Relaxed structures: Au4B

Biaxial strain was applied to Au4B in the (0001) plane. Positive strain is tensile. The atoms and the rest of the lattice relaxed, so that the only stress is the imposed one.

Au4B (R-3m), -0.8% biaxial strain in the (0001) plane, relaxed in r2SCAN (VASP) (doubtful):
{"group": "R-3m", "cell": {"a": 6.02, "c": 15.505}, "sites": [["Au", "6c", 0, 0, 0.0941], ["Au", "18h", 0.0019, 0.5009, 0.9103], ["B", "6c", 0, 0, 0.3353]]}

Au4B (R-3m), -0.8% biaxial strain in the (0001) plane, relaxed in PBEsol (GPAW):
{"group": "R-3m", "cell": {"a": 5.939, "c": 15.633}, "sites": [["Au", "6c", 0, 0, 0.0933], ["Au", "18h", 0.0013, 0.5007, 0.9098], ["B", "6c", 0, 0, 0.3347]]}

Au4B (R-3m), -1.6% biaxial strain in the (0001) plane, relaxed in r2SCAN (VASP) (doubtful):
{"group": "R-3m", "cell": {"a": 5.972, "c": 15.682}, "sites": [["Au", "6c", 0, 0, 0.0945], ["Au", "18h", 0.0014, 0.5007, 0.9105], ["B", "6c", 0, 0, 0.3351]]}

Au4B (R-3m), -1.6% biaxial strain in the (0001) plane, relaxed in PBEsol (GPAW):
{"group": "R-3m", "cell": {"a": 5.891, "c": 15.795}, "sites": [["Au", "6c", 0, 0, 0.0936], ["Au", "18h", 0.001, 0.5005, 0.9099], ["B", "6c", 0, 0, 0.3345]]}

Au4B (R-3m), -2.4% biaxial strain in the (0001) plane, relaxed in r2SCAN (VASP) (doubtful):
{"group": "R-3m", "cell": {"a": 5.923, "c": 15.874}, "sites": [["Au", "6c", 0, 0, 0.0955], ["Au", "18h", 0.0009, 0.5005, 0.9107], ["B", "6c", 0, 0, 0.3348]]}

Au4B (R-3m), -2.4% biaxial strain in the (0001) plane, relaxed in PBEsol (GPAW):
{"group": "R-3m", "cell": {"a": 5.843, "c": 15.97}, "sites": [["Au", "6c", 0, 0, 0.094], ["Au", "18h", 0.0007, 0.5004, 0.91], ["B", "6c", 0, 0, 0.3343]]}

Au4B (R-3m), -2.4% biaxial strain in the (0001) plane, other dimensions held, relaxed in r2SCAN (VASP) (doubtful):
{"group": "R-3m", "cell": {"a": 5.923, "c": 15.344}, "sites": [["Au", "6c", 0, 0, 0.0919], ["Au", "18h", 0.0022, 0.5011, 0.9096], ["B", "6c", 0, 0, 0.3352]]}

Au4B (R-3m), -2.4% biaxial strain in the (0001) plane, other dimensions held, relaxed in PBEsol (GPAW):
{"group": "R-3m", "cell": {"a": 5.843, "c": 15.48}, "sites": [["Au", "6c", 0, 0, 0.0913], ["Au", "18h", 0.0018, 0.5009, 0.9092], ["B", "6c", 0, 0, 0.3346]]}
